Relaxed point defects in Cd2SnSiAs4 (I-4)

Each is one defect in a periodic cell, named by the atoms that it adds and removes. Nearby atoms may have rearranged, and its site needn't be the most stable one. Unless it was free, the lattice is the bulk crystal's, which may come from another functional.

Mo in place of one Sn atom (As24Cd12MoSi6Sn5, charge -3, atomic moments summing to 0.6 μB), loosely relaxed in r2SCAN+rVV10:
48
Lattice="3.0002 -9.0007 -5.7235 3.0002 9.0007 -5.7235 9.0007 -3.0002 5.7235" pbc="T T T"
Cd 6.011 -0.004 -11.401
Cd 6.056 -2.917 -8.559
Si 8.971 -0.079 -8.591
Cd 5.93 2.894 -8.493
As 4.383 -4.588 -7.267
As 7.492 -1.22 -7.127
As 4.52 1.172 -7.071
Cd 3.106 2.961 -5.777
Sn 5.984 -5.989 -5.73
Cd 3.022 -2.98 -5.65
Cd 8.901 -2.918 -5.747
Sn 11.993 -0.029 -5.733
Cd 9.039 2.923 -5.685
Sn 6.025 5.971 -5.721
Mo 6.027 -0.012 -5.624
As 4.755 -1.584 -4.267
As 7.283 1.578 -4.286
As 4.641 -7.6 -4.17
As 7.362 -4.381 -4.178
As 13.343 -4.377 -4.175
As 10.606 -1.625 -4.193
As 4.636 4.399 -4.17
Cd 8.946 0.023 -2.951
Cd 9.013 -5.993 -2.859
Cd 3.072 -0.047 -2.902
Si 12.024 2.945 -2.852
Si 6.05 3.018 -2.861
Cd 9.003 5.96 -2.856
Si 5.958 -3.035 -2.836
Si 12.012 -2.95 -2.826
As 7.389 -7.669 -1.565
As 10.645 -10.386 -1.544
As 4.621 -4.447 -1.492
As 10.635 -4.378 -1.504
As 7.409 -1.668 -1.53
As 1.396 -1.643 -1.514
As 10.637 1.561 -1.542
As 4.627 1.669 -1.536
As 7.339 4.418 -1.464
Sn 9.031 -3.001 0.02
Cd 6.029 0.01 -0.041
Sn 9.033 3.003 -0.033
As 10.396 -7.427 1.549
As 7.663 -4.656 1.542
As 4.413 -1.393 1.506
As 10.418 -1.364 1.53
As 7.651 1.383 1.524
Si 9.029 0.004 2.854

Mo in place of one Sn atom (As24Cd12MoSi6Sn5, charge -1, atomic moments summing to 0.8 μB), relaxed in r2SCAN+rVV10:
48
Lattice="3.0002 -9.0007 -5.7235 3.0002 9.0007 -5.7235 9.0007 -3.0002 5.7235" pbc="T T T"
Cd 6.022 -0.008 -11.428
Cd 6.022 -2.925 -8.516
Cd 5.965 2.921 -8.471
As 4.372 -4.607 -7.236
As 7.58 -1.241 -7.161
As 4.416 1.232 -7.115
Sn 5.982 -5.998 -5.722
Cd 3.001 -2.967 -5.665
Cd 8.934 -2.981 -5.738
Mo 5.998 -0.02 -5.737
Cd 9.004 2.933 -5.686
Cd 3.037 3.013 -5.736
Sn 6.008 5.99 -5.72
As 4.772 -1.577 -4.296
As 7.213 1.561 -4.327
As 4.634 -7.608 -4.172
As 7.361 -4.395 -4.181
As 13.356 -4.376 -4.194
As 10.613 -1.613 -4.217
As 4.61 4.425 -4.165
Cd 8.937 0.043 -2.954
Si 6.014 -9.025 -2.874
Cd 9.019 -6.003 -2.875
Si 11.99 -2.975 -2.86
Cd 3.079 -0.045 -2.909
Si 6 3.008 -2.872
Si 12.017 2.977 -2.862
Si 5.981 -3.018 -2.85
As 10.601 1.609 -1.555
As 10.644 -10.377 -1.533
As 7.406 -7.637 -1.536
As 4.626 -4.401 -1.49
As 10.622 -4.376 -1.525
As 1.404 -1.632 -1.535
As 7.407 -1.646 -1.543
As 4.613 1.656 -1.526
As 7.359 4.396 -1.521
Sn 9.017 -9.01 -0.007
Sn 9.013 -2.997 -0.001
Cd 6.021 0.001 -0.043
Sn 9.001 3.012 -0.02
As 7.647 -4.639 1.526
As 4.396 -1.377 1.503
As 10.398 -1.388 1.536
As 7.648 1.375 1.514
As 10.402 -7.422 1.566
Cd 6.009 -3.005 2.86
Si 9.024 0.001 2.855

Mo in place of one Sn atom (As24Cd12MoSi6Sn5, charge +1, atomic moments summing to 0.9 μB), relaxed in r2SCAN+rVV10:
48
Lattice="3.0002 -9.0007 -5.7235 3.0002 9.0007 -5.7235 9.0007 -3.0002 5.7235" pbc="T T T"
Cd 5.968 -2.95 -8.517
Cd 6.003 2.951 -8.488
As 4.366 -4.623 -7.22
As 7.56 -1.214 -7.147
As 4.401 1.223 -7.147
Sn 5.974 -6.023 -5.729
Cd 8.95 -3.021 -5.72
Mo 5.973 -0.018 -5.738
Cd 9.036 2.933 -5.687
Cd 3.011 3.053 -5.74
As 4.816 -1.587 -4.294
As 7.164 1.571 -4.326
As 4.615 -7.622 -4.173
As 7.365 -4.427 -4.198
As 13.369 -4.375 -4.212
As 10.634 -1.606 -4.243
As 4.595 4.449 -4.175
Si 6.021 -8.979 -2.86
Cd 9.029 -6.025 -2.884
Si 11.972 -3.016 -2.88
Cd 3.045 -0.018 -2.93
Cd 8.952 0.005 -2.948
Si 5.938 3.023 -2.861
Si 6.027 -3.055 -2.838
Cd 9.008 6.006 -2.847
As 1.421 -1.635 -1.56
As 10.587 1.628 -1.589
As 10.661 -10.387 -1.54
As 7.422 -7.634 -1.515
As 4.636 -4.389 -1.473
As 10.595 -4.375 -1.531
As 7.384 -1.625 -1.544
As 4.609 1.617 -1.523
As 7.362 4.375 -1.54
Sn 9.059 -9.009 -0.018
Cd 11.97 -5.963 0.031
Sn 3.011 -2.987 0.004
Sn 8.99 -2.994 -0.012
Cd 0.038 -0.022 -0.014
Cd 5.997 -0.014 0.003
Sn 8.989 2.995 -0.013
As 7.633 -4.624 1.536
As 4.369 -1.379 1.548
As 10.392 -1.384 1.499
As 7.65 1.361 1.513
As 10.415 -7.417 1.576
Si 9.018 -6.009 2.848
Si 9.03 -0.009 2.849

Mo in place of one Sn atom (As24Cd12MoSi6Sn5, charge +2), relaxed in HSE06:
48
Lattice="3.0002 -9.0007 -5.7235 3.0002 9.0007 -5.7235 9.0007 -3.0002 5.7235" pbc="T T T"
Cd 5.952 -2.952 -8.515
Cd 6.008 2.95 -8.493
As 4.378 -4.644 -7.22
As 7.527 -1.171 -7.066
As 4.374 1.202 -7.126
Sn 5.985 -6.048 -5.742
Cd 8.96 -3.026 -5.708
Mo 5.947 0.032 -5.742
Cd 9.052 2.952 -5.695
As 4.916 -1.609 -4.386
As 7.159 1.559 -4.354
As 4.613 -7.628 -4.179
As 7.347 -4.432 -4.2
As 13.37 -4.377 -4.225
As 10.636 -1.595 -4.24
As 4.61 4.457 -4.173
Cd 3.053 -0.013 -2.964
Si 6.01 -8.963 -2.858
Cd 9.048 -6.021 -2.872
Si 11.958 -3.033 -2.901
Cd 8.954 -0.012 -2.923
Si 5.938 3.027 -2.87
Si 6.043 -3.075 -2.805
Cd 9.007 6.005 -2.834
As 1.439 -1.634 -1.591
As 10.587 1.635 -1.59
As 10.654 -10.378 -1.54
As 7.412 -7.639 -1.512
As 4.619 -4.381 -1.466
As 10.605 -4.361 -1.51
As 7.371 -1.623 -1.528
As 4.625 1.596 -1.536
As 7.356 4.361 -1.544
Sn 9.061 -9.007 -0.019
Cd 11.976 -5.987 0.016
Sn 3.003 -2.969 0.001
Sn 8.984 -2.991 -0.01
Cd 0.043 -0.023 -0.039
Cd 5.989 -0.013 0.034
Cd 11.995 0.069 0.002
Sn 8.991 2.992 -0.021
As 7.641 -4.613 1.544
As 10.38 -1.383 1.495
As 7.659 1.367 1.518
As 10.41 -7.422 1.577
As 4.343 -1.385 1.574
Si 9.019 -6.01 2.841
Si 9.026 -0.009 2.852

Mo in place of one Sn atom (As24Cd12MoSi6Sn5, charge +1, atomic moments summing to 1 μB), relaxed in HSE06:
48
Lattice="3.0002 -9.0007 -5.7235 3.0002 9.0007 -5.7235 9.0007 -3.0002 5.7235" pbc="T T T"
Cd 5.968 -2.955 -8.518
Cd 6.009 2.958 -8.489
As 4.366 -4.628 -7.223
As 7.55 -1.2 -7.144
As 4.418 1.206 -7.146
Sn 5.974 -6.02 -5.732
Cd 8.95 -3.017 -5.715
Mo 5.974 -0.022 -5.739
Cd 9.032 2.933 -5.688
Cd 3.021 3.047 -5.737
As 4.828 -1.576 -4.292
As 7.147 1.559 -4.33
As 4.624 -7.618 -4.173
As 7.354 -4.425 -4.198
As 13.362 -4.382 -4.212
As 10.646 -1.609 -4.237
As 4.611 4.45 -4.177
Si 6.016 -8.98 -2.857
Cd 9.024 -6.023 -2.878
Si 11.98 -3.018 -2.877
Cd 3.039 -0.011 -2.927
Cd 8.956 0 -2.949
Si 5.94 3.016 -2.863
Si 6.025 -3.047 -2.839
Cd 9.007 6.004 -2.849
As 1.418 -1.638 -1.562
As 10.588 1.626 -1.583
As 10.655 -10.381 -1.537
As 7.418 -7.642 -1.513
As 4.637 -4.382 -1.473
As 10.599 -4.369 -1.529
As 7.384 -1.626 -1.545
As 4.607 1.622 -1.52
As 7.356 4.37 -1.542
Sn 9.054 -9.01 -0.016
Cd 11.975 -5.962 0.028
Sn 3.01 -2.984 -0.003
Sn 8.991 -2.993 -0.018
Cd 0.036 -0.02 -0.011
Cd 5.998 -0.012 0.007
Sn 8.989 2.996 -0.02
As 7.644 -4.623 1.533
As 4.359 -1.38 1.547
As 10.385 -1.385 1.495
As 7.658 1.368 1.515
As 10.408 -7.417 1.572
Si 9.016 -6.013 2.849
Si 9.027 -0.01 2.849

Mo in place of one Sn atom (As24Cd12MoSi6Sn5, atomic moments summing to 1.8 μB), relaxed in HSE06:
48
Lattice="3.0002 -9.0007 -5.7235 3.0002 9.0007 -5.7235 9.0007 -3.0002 5.7235" pbc="T T T"
Si 9.005 -0.009 -8.585
Cd 5.994 -2.948 -8.528
Cd 5.994 2.95 -8.504
As 4.372 -4.626 -7.235
As 7.569 -1.249 -7.165
As 4.416 1.243 -7.161
Sn 5.986 -6.008 -5.731
Cd 3.001 -2.974 -5.681
Cd 8.957 -2.992 -5.725
Mo 5.987 -0.014 -5.738
Cd 9.008 2.945 -5.691
Cd 3.021 3.013 -5.738
As 4.778 -1.585 -4.28
As 7.203 1.57 -4.304
As 4.639 -7.616 -4.178
As 7.357 -4.405 -4.191
As 13.355 -4.38 -4.208
As 10.63 -1.609 -4.211
As 4.615 4.424 -4.18
Cd 9.017 -6.011 -2.868
Si 6.003 -3.023 -2.851
Si 11.99 -2.998 -2.867
Cd 3.053 -0.029 -2.916
Cd 8.942 0.02 -2.937
Si 5.971 3.006 -2.873
Si 12.011 2.977 -2.87
As 1.404 -1.639 -1.551
As 10.595 1.616 -1.562
As 10.637 -10.374 -1.532
As 7.4 -7.643 -1.525
As 4.629 -4.381 -1.495
As 10.618 -4.371 -1.524
As 7.39 -1.638 -1.537
As 4.609 1.637 -1.528
As 7.356 4.376 -1.536
Sn 9.02 -9.012 -0.011
Sn 3.003 -3 -0.007
Sn 9.002 -2.999 -0.014
Cd 0.025 -0.011 0.001
Cd 6.004 -0.003 -0.009
Sn 8.994 3.004 -0.024
As 7.652 -4.631 1.525
As 4.364 -1.384 1.526
As 10.382 -1.391 1.518
As 7.655 1.378 1.517
As 10.392 -7.418 1.555
Cd 6.008 -3.004 2.863
Si 9.019 -0.007 2.853

Mo in place of one Sn atom (As24Cd12MoSi6Sn5, charge -1, atomic moments summing to 0.9 μB), relaxed in HSE06:
48
Lattice="3.0002 -9.0007 -5.7235 3.0002 9.0007 -5.7235 9.0007 -3.0002 5.7235" pbc="T T T"
Cd 6.023 -0.009 -11.427
Si 9.012 -0.031 -8.591
Cd 6.026 -2.922 -8.514
Cd 5.97 2.923 -8.474
As 4.375 -4.613 -7.24
As 7.573 -1.233 -7.16
As 4.422 1.227 -7.125
Sn 5.986 -5.999 -5.728
Cd 3.01 -2.966 -5.663
Cd 8.934 -2.974 -5.738
Mo 5.996 -0.017 -5.736
Cd 8.999 2.932 -5.678
Cd 3.043 3.004 -5.736
Sn 6.006 5.989 -5.728
As 4.781 -1.576 -4.29
As 7.205 1.559 -4.318
As 4.649 -7.61 -4.172
As 7.352 -4.396 -4.184
As 13.346 -4.376 -4.191
As 10.618 -1.611 -4.215
As 4.623 4.424 -4.166
Cd 8.933 0.044 -2.952
Cd 9.017 -6.001 -2.868
Si 5.976 -3.018 -2.852
Si 11.991 -2.969 -2.857
Cd 3.082 -0.045 -2.914
Si 6.002 3.004 -2.874
Si 12.015 2.976 -2.86
As 10.638 -10.371 -1.526
As 7.401 -7.64 -1.536
As 4.628 -4.399 -1.488
As 10.625 -4.368 -1.524
As 1.404 -1.635 -1.539
As 7.402 -1.649 -1.548
As 10.602 1.611 -1.549
As 4.614 1.657 -1.526
As 7.356 4.39 -1.52
Sn 9.009 -9.009 -0.009
Sn 9.01 -2.997 -0.011
Cd 6.022 0.002 -0.036
Sn 9.003 3.014 -0.025
As 7.659 -4.635 1.525
As 4.385 -1.38 1.5
As 10.388 -1.392 1.531
As 7.661 1.382 1.515
As 10.391 -7.422 1.559
Cd 6.007 -3.005 2.86
Si 9.023 -0.004 2.857

Mo in place of one Sn atom (As24Cd12MoSi6Sn5, charge -2), relaxed in HSE06:
48
Lattice="3.0002 -9.0007 -5.7235 3.0002 9.0007 -5.7235 9.0007 -3.0002 5.7235" pbc="T T T"
Cd 6.024 -0.012 -11.413
Si 8.999 -0.065 -8.589
Cd 6.058 -2.928 -8.533
Cd 5.956 2.9 -8.476
As 4.385 -4.609 -7.244
As 7.541 -1.225 -7.153
As 4.472 1.187 -7.115
Cd 8.925 -2.941 -5.751
Cd 3.071 2.953 -5.763
Sn 5.996 -5.994 -5.721
Mo 6.013 -0.019 -5.692
Sn 11.99 -0.023 -5.722
Cd 9.003 2.933 -5.666
Sn 6.005 5.968 -5.721
Cd 3.038 -2.979 -5.634
As 4.781 -1.569 -4.275
As 7.243 1.548 -4.304
As 4.66 -7.614 -4.168
As 7.357 -4.38 -4.174
As 13.347 -4.38 -4.181
As 10.607 -1.622 -4.19
As 4.633 4.384 -4.169
Cd 9.016 -5.995 -2.857
Cd 3.096 -0.048 -2.898
Cd 8.933 0.041 -2.93
Si 6.043 2.993 -2.87
Cd 9.01 5.98 -2.859
Si 5.962 -3.017 -2.84
Si 12.004 -2.962 -2.844
Si 12.02 2.959 -2.85
As 10.635 -10.374 -1.52
As 7.392 -7.656 -1.54
As 4.622 -4.416 -1.489
As 10.646 -4.38 -1.507
As 7.407 -1.667 -1.527
As 1.404 -1.644 -1.527
As 10.62 1.59 -1.528
As 4.629 1.671 -1.522
As 7.355 4.398 -1.498
Sn 9.033 -3 0.002
Cd 6.027 0.005 -0.033
Sn 9.016 3.013 -0.029
As 7.676 -4.641 1.532
As 4.394 -1.394 1.495
As 10.397 -1.386 1.549
As 7.665 1.384 1.524
As 10.387 -7.433 1.558
Si 9.025 -0.001 2.867

Mo in place of one Sn atom (As24Cd12MoSi6Sn5, charge -4), relaxed in HSE06:
48
Lattice="3.0002 -9.0007 -5.7235 3.0002 9.0007 -5.7235 9.0007 -3.0002 5.7235" pbc="T T T"
Cd 5.982 0.024 -11.381
Cd 6.053 -2.848 -8.565
Si 8.918 -0.105 -8.576
Cd 5.884 2.888 -8.526
As 4.363 -4.565 -7.329
As 7.412 -1.17 -7.056
As 4.577 1.173 -7.014
Sn 5.931 -5.963 -5.755
Cd 3.126 2.995 -5.79
Cd 3.005 -2.955 -5.699
Cd 8.87 -2.88 -5.734
Sn 11.981 -0.004 -5.735
Cd 9.037 2.903 -5.693
Mo 6.013 0.006 -5.511
As 4.637 -7.578 -4.171
As 7.316 -4.376 -4.194
As 13.296 -4.337 -4.153
As 4.714 -1.597 -4.244
As 10.599 -1.594 -4.199
As 7.272 1.633 -4.242
As 4.638 4.448 -4.165
Cd 8.916 0.023 -2.974
Cd 8.979 -5.976 -2.857
Cd 3.025 -0.039 -2.915
Si 12.004 2.953 -2.861
Cd 8.979 5.955 -2.867
Si 5.92 -3.042 -2.836
Si 12.015 -2.873 -2.793
Si 6.031 3.058 -2.847
As 10.618 -10.37 -1.559
As 7.369 -7.692 -1.588
As 10.622 1.571 -1.558
As 4.584 1.696 -1.55
As 4.6 -4.465 -1.499
As 10.608 -4.331 -1.523
As 7.376 -1.663 -1.543
As 1.367 -1.64 -1.502
As 7.319 4.432 -1.433
Cd 5.999 0.034 -0.053
Sn 3.033 -3.013 -0.014
Sn 8.999 -2.987 0.008
Sn 9.038 3.02 -0.025
As 10.383 -7.39 1.527
As 7.654 -4.648 1.532
As 4.403 -1.383 1.508
As 10.396 -1.34 1.491
As 7.633 1.405 1.514
Si 9 0.007 2.829

Mo in place of one Sn atom (As24Cd12MoSi6Sn5, charge -3, atomic moments summing to 0.6 μB), relaxed in HSE06:
48
Lattice="3.0002 -9.0007 -5.7235 3.0002 9.0007 -5.7235 9.0007 -3.0002 5.7235" pbc="T T T"
Cd 6.011 -0.006 -11.401
Cd 6.062 -2.912 -8.552
Si 8.97 -0.083 -8.588
Cd 5.932 2.89 -8.493
As 4.384 -4.597 -7.268
As 7.487 -1.206 -7.13
As 4.527 1.162 -7.079
Cd 8.899 -2.915 -5.754
Cd 3.111 2.955 -5.78
Sn 5.986 -5.99 -5.733
Sn 11.987 -0.02 -5.727
Cd 9.031 2.918 -5.677
Sn 6.023 5.969 -5.726
Cd 3.031 -2.974 -5.649
Mo 6.029 -0.01 -5.617
As 4.767 -1.583 -4.264
As 7.274 1.577 -4.277
As 4.654 -7.602 -4.173
As 7.347 -4.38 -4.18
As 13.336 -4.379 -4.174
As 10.609 -1.623 -4.199
As 4.65 4.397 -4.167
Cd 8.942 0.022 -2.953
Cd 9.01 -5.989 -2.855
Cd 3.076 -0.052 -2.907
Si 12.02 2.949 -2.85
Si 6.056 3.011 -2.86
Cd 9.003 5.963 -2.858
Si 5.95 -3.032 -2.836
Si 12.014 -2.941 -2.829
As 7.389 -7.674 -1.566
As 10.633 -10.377 -1.535
As 4.621 -4.445 -1.491
As 10.639 -4.37 -1.507
As 7.407 -1.673 -1.531
As 1.397 -1.648 -1.517
As 10.63 1.571 -1.537
As 4.626 1.671 -1.533
As 7.347 4.407 -1.463
Sn 9.031 -3.003 0.01
Cd 6.029 0.008 -0.037
Sn 9.033 3.003 -0.029
As 10.388 -7.421 1.546
As 7.674 -4.649 1.537
As 4.403 -1.396 1.502
As 10.408 -1.37 1.527
As 7.663 1.386 1.526
Si 9.026 -0.004 2.857

Ge in place of one Cd atom (As24Cd11GeSi6Sn6, charge +2), relaxed in r2SCAN+rVV10:
48
Lattice="3.0002 -9.0007 -5.7235 3.0002 9.0007 -5.7235 9.0007 -3.0002 5.7235" pbc="T T T"
Cd 6.061 -3.006 -8.58
Si 8.963 -0.072 -8.596
Cd 5.937 3.023 -8.598
As 4.377 -4.613 -7.272
As 7.61 -1.393 -7.202
As 4.397 1.381 -7.242
Sn 5.995 -6.002 -5.799
Cd 8.972 -3.063 -5.69
Ge 14.999 -3.002 -5.721
Sn 5.984 -0.002 -5.71
Sn 11.951 0.015 -5.678
Cd 3.017 3.013 -5.729
Sn 6.012 6 -5.679
As 4.54 -7.662 -4.265
As 13.463 -4.346 -4.265
As 7.305 -4.434 -4.175
As 4.599 -1.619 -4.188
As 10.604 -1.633 -4.195
As 7.372 1.613 -4.206
As 4.64 4.369 -4.19
Cd 9.002 -5.992 -2.869
Si 5.966 -3.005 -2.871
Si 12.041 -2.946 -2.895
Cd 3.021 0.045 -2.864
Cd 8.965 -0.012 -2.864
Si 6.013 2.982 -2.87
Si 11.924 3.042 -2.868
Cd 9.001 5.945 -2.847
As 7.365 -7.642 -1.578
As 10.675 -4.381 -1.6
As 10.622 1.605 -1.551
As 4.572 -4.366 -1.548
As 7.37 -1.654 -1.533
As 1.33 -1.537 -1.462
As 4.651 1.612 -1.515
As 7.374 4.35 -1.504
As 10.666 -10.441 -1.445
Sn 9.043 -3.006 -0.068
Cd 5.983 -6.007 -0.022
Cd 11.998 -5.992 -0.011
Cd 6.054 0.004 0.016
Sn 9.016 2.96 -0.041
As 10.345 -7.321 1.535
As 7.627 -4.586 1.468
As 4.405 -1.381 1.549
As 10.395 -1.403 1.491
As 7.666 1.374 1.581
Si 9.068 -0.045 2.855

Ge in place of one Cd atom (As24Cd11GeSi6Sn6, charge -2), relaxed in r2SCAN+rVV10:
48
Lattice="3.0002 -9.0007 -5.7235 3.0002 9.0007 -5.7235 9.0007 -3.0002 5.7235" pbc="T T T"
Ge 5.666 2.831 -8.68
Cd 5.922 -2.989 -8.631
As 7.583 -1.376 -7.332
As 4.201 1.205 -7.292
As 4.38 -4.664 -7.232
Cd 8.955 -2.975 -5.759
Sn 6.011 0.028 -5.793
Sn 6.017 -6.013 -5.686
Cd 3.061 -8.941 -5.627
Cd 3.035 -3.077 -5.602
Sn 12.795 -0.51 -5.05
As 7.367 1.744 -4.347
As 4.613 4.437 -4.261
As 7.429 -4.405 -4.153
As 13.263 -4.375 -4.22
As 10.603 -1.663 -4.169
As 4.694 -1.577 -4.214
As 4.673 -7.568 -4.063
Cd 9.042 0.15 -3.016
Si 6.063 -2.96 -2.87
Cd 2.997 0.038 -2.903
Si 5.969 3.021 -2.936
Si 6.082 -8.967 -2.821
Si 11.769 -3.191 -2.81
Cd 8.762 -6.228 -2.664
As 4.573 -4.413 -1.789
As 10.674 -10.456 -1.633
As 7.488 -1.55 -1.632
As 10.589 1.75 -1.564
As 7.335 4.388 -1.565
As 1.37 -1.534 -1.493
As 4.638 1.643 -1.55
As 10.487 -4.581 -1.436
As 7.526 -8.051 -1.252
Cd 6.107 -6.04 -0.346
Sn 3.046 -3.042 -0.143
Cd 12.039 0.069 -0.131
Sn 8.986 -2.974 -0.03
Cd 6.066 -0.017 -0.034
Sn 8.911 2.996 -0.013
As 7.465 -4.512 1.428
As 4.319 -1.354 1.423
As 10.41 -1.328 1.432
As 7.596 1.395 1.584
As 10.247 -7.157 1.704
Cd 5.888 -2.918 2.788
Si 9.009 -0.037 2.83
Si 8.869 -5.741 2.864

Ge in place of one Cd atom (As24Cd11GeSi6Sn6, charge -4), loosely relaxed in r2SCAN+rVV10:
48
Lattice="3.0002 -9.0007 -5.7235 3.0002 9.0007 -5.7235 9.0007 -3.0002 5.7235" pbc="T T T"
Cd 5.971 -2.94 -8.692
As 4.269 -4.649 -7.278
As 7.587 -1.34 -7.275
As 4.436 1.369 -7.246
Cd 9.109 -2.871 -5.757
Cd 9.156 2.557 -5.846
Sn 5.959 -5.986 -5.74
Sn 5.935 -0.073 -5.654
Cd 3.022 3.023 -5.745
As 4.581 -7.719 -4.312
As 7.462 -4.371 -4.264
As 13.346 -4.19 -4.322
As 4.653 4.434 -4.26
As 10.731 -1.5 -4.172
As 7.316 1.603 -4.177
As 4.592 -1.691 -4.043
Si 6.075 -9.015 -2.954
Si 5.93 3.026 -2.884
Cd 8.913 -6.085 -2.761
Si 6.112 -3.075 -2.816
Si 11.95 -2.98 -2.824
Cd 9.078 0.076 -2.842
Cd 3.415 -6.029 -2.662
Cd 2.855 -0.103 -2.596
As 7.374 4.418 -1.623
As 7.633 -8.004 -1.471
As 10.662 -4.46 -1.469
As 7.458 -1.589 -1.516
As 4.621 1.618 -1.493
As 10.63 1.777 -1.469
As 5.004 -4.409 -1.262
As 0.909 -1.07 -0.974
Sn 2.735 -3.066 -0.573
Ge 11.341 -11.221 -0.088
Sn 9.018 -3.049 -0.003
Sn 8.932 3.071 -0.008
Cd 5.931 -0.111 0.118
Cd 11.877 -6.177 0.235
Sn 9.631 -8.908 0.359
As 4.079 -1.543 1.29
As 7.707 -4.83 1.389
As 10.461 -1.452 1.492
As 7.632 1.391 1.505
As 10.564 -7.151 2.336
Cd 5.854 -3.223 2.302
Si 8.963 -0.124 2.743
Si 9.02 -5.616 3.183
As 7.126 -1.236 3.574

Ge in place of one Cd atom (As24Cd11GeSi6Sn6, charge -3, atomic moments summing to 0.5 μB), relaxed in r2SCAN+rVV10:
48
Lattice="3.0002 -9.0007 -5.7235 3.0002 9.0007 -5.7235 9.0007 -3.0002 5.7235" pbc="T T T"
Cd 5.941 -2.825 -8.695
As 4.414 -4.604 -7.313
As 4.404 1.325 -7.251
As 7.617 -1.375 -7.194
Cd 9.034 2.894 -5.786
Cd 3.072 3.044 -5.791
Sn 5.932 -6.03 -5.695
Cd 3.001 -3.1 -5.658
Sn 5.96 -0.047 -5.661
Cd 8.977 -3.011 -5.641
Sn 12.315 -0.286 -5.439
As 13.463 -4.053 -4.404
As 4.644 -7.849 -4.324
As 7.322 1.641 -4.178
As 4.599 4.443 -4.18
As 7.377 -4.481 -4.116
As 4.605 -1.664 -4.086
As 10.518 -1.615 -4.019
Cd 3.156 -6.185 -2.935
Si 5.952 3.026 -2.851
Si 6.085 -8.98 -2.775
Cd 9.004 -6.183 -2.751
Si 6.007 -3.077 -2.799
Si 11.96 -3.043 -2.846
Cd 8.894 0.045 -2.753
Cd 2.911 -0.096 -2.662
As 10.111 -9.866 -2.339
As 7.353 4.425 -1.553
As 10.649 -4.46 -1.492
As 4.605 -4.422 -1.479
As 4.615 1.636 -1.477
As 10.626 1.689 -1.545
As 7.333 -1.659 -1.421
As 7.522 -7.837 -1.296
As 1.094 -1.429 -1.225
Ge 11.368 -11.044 -0.198
Sn 2.918 -2.924 -0.062
Sn 9.085 3.169 -0.051
Sn 9.052 -3.021 0.011
Cd 5.97 0.014 0.144
As 7.779 1.488 1.422
As 7.735 -4.747 1.467
As 10.525 -1.419 1.48
As 4.342 -1.468 1.587
As 10.464 -7.398 1.735
Cd 6.088 -3.196 2.729
Si 9.104 0.002 2.692
Si 9.105 -5.937 2.956

Ge in place of one Cd atom (As24Cd11GeSi6Sn6, charge -1, atomic moments summing to 0.5 μB), loosely relaxed in r2SCAN+rVV10:
48
Lattice="3.0002 -9.0007 -5.7235 3.0002 9.0007 -5.7235 9.0007 -3.0002 5.7235" pbc="T T T"
Cd 6.028 -2.966 -8.671
Si 9.043 -0.035 -8.566
As 4.385 -4.59 -7.295
As 4.401 1.339 -7.297
As 7.603 -1.377 -7.247
Sn 6.022 -5.961 -5.768
Cd 3.042 3.01 -5.795
Cd 2.984 -3.031 -5.678
Cd 8.993 -3.005 -5.731
Sn 5.962 -0.019 -5.714
Sn 12.098 -0.032 -5.632
Ge 14.241 -2.012 -4.981
As 4.721 -7.778 -4.369
As 13.385 -4.313 -4.303
As 7.389 -4.381 -4.175
As 10.592 -1.639 -4.18
As 7.373 1.617 -4.235
As 4.655 4.39 -4.248
As 4.603 -1.615 -4.143
Cd 3.173 -6.087 -2.889
Si 6.007 -3.005 -2.862
Si 11.962 -3.045 -2.866
Cd 8.966 -0.013 -2.871
Si 5.998 2.984 -2.909
Cd 9.02 5.9 -2.919
Cd 8.986 -6.048 -2.83
Cd 2.874 -0.094 -2.717
As 10.638 -10.398 -1.657
As 4.608 1.628 -1.574
As 10.634 1.627 -1.594
As 7.41 -7.694 -1.476
As 10.607 -4.401 -1.503
As 4.623 -4.349 -1.515
As 7.352 -1.615 -1.496
As 7.365 4.35 -1.543
As 1.137 -1.474 -1.25
Sn 2.951 -2.92 -0.059
Sn 9.013 2.97 -0.059
Cd 6.025 -6.002 -0.031
Sn 9.003 -2.983 -0.008
Cd 5.957 0.032 0.033
As 7.689 -4.66 1.497
As 10.454 -1.396 1.481
As 7.66 1.368 1.532
As 4.388 -1.429 1.557
As 10.438 -7.38 1.669
Si 9.071 -0.029 2.8
Si 9.081 -5.933 2.922

Ge in place of one Cd atom (As24Cd11GeSi6Sn6, charge +2), relaxed in HSE06:
48
Lattice="3.0002 -9.0007 -5.7235 3.0002 9.0007 -5.7235 9.0007 -3.0002 5.7235" pbc="T T T"
Cd 6.06 -3.004 -8.579
Si 8.96 -0.078 -8.592
Cd 5.934 3.025 -8.599
As 4.378 -4.614 -7.273
As 7.605 -1.389 -7.196
As 4.4 1.376 -7.241
Sn 5.987 -6.01 -5.805
Cd 8.97 -3.064 -5.686
Sn 5.983 -0.001 -5.711
Sn 11.953 0.015 -5.676
Cd 3.019 3.011 -5.727
Sn 6.005 6.005 -5.676
As 4.543 -7.672 -4.268
As 13.462 -4.339 -4.275
As 7.292 -4.443 -4.177
As 4.607 -1.614 -4.186
As 10.613 -1.632 -4.196
As 7.366 1.61 -4.208
As 4.648 4.371 -4.187
Cd 9.004 -5.996 -2.87
Si 5.966 -3.005 -2.869
Si 12.044 -2.945 -2.895
Cd 3.023 0.047 -2.862
Cd 8.967 -0.011 -2.867
Si 6.014 2.979 -2.869
Si 11.919 3.044 -2.864
Cd 9 5.945 -2.847
As 7.367 -7.651 -1.578
As 10.674 -4.376 -1.6
As 4.564 -4.358 -1.547
As 7.372 -1.655 -1.538
As 1.326 -1.538 -1.458
As 4.65 1.617 -1.511
As 10.622 1.607 -1.547
As 7.374 4.345 -1.504
As 10.662 -10.436 -1.439
Sn 9.04 -3.006 -0.076
Cd 5.982 -6.005 -0.021
Cd 11.999 -5.988 -0.009
Cd 6.058 0.005 0.018
Sn 9.021 2.964 -0.048
As 10.336 -7.318 1.535
As 7.637 -4.582 1.466
As 4.399 -1.38 1.548
As 10.389 -1.41 1.485
As 7.687 1.375 1.582
Si 9.075 -0.052 2.86
Ge 8.998 -2.999 5.72
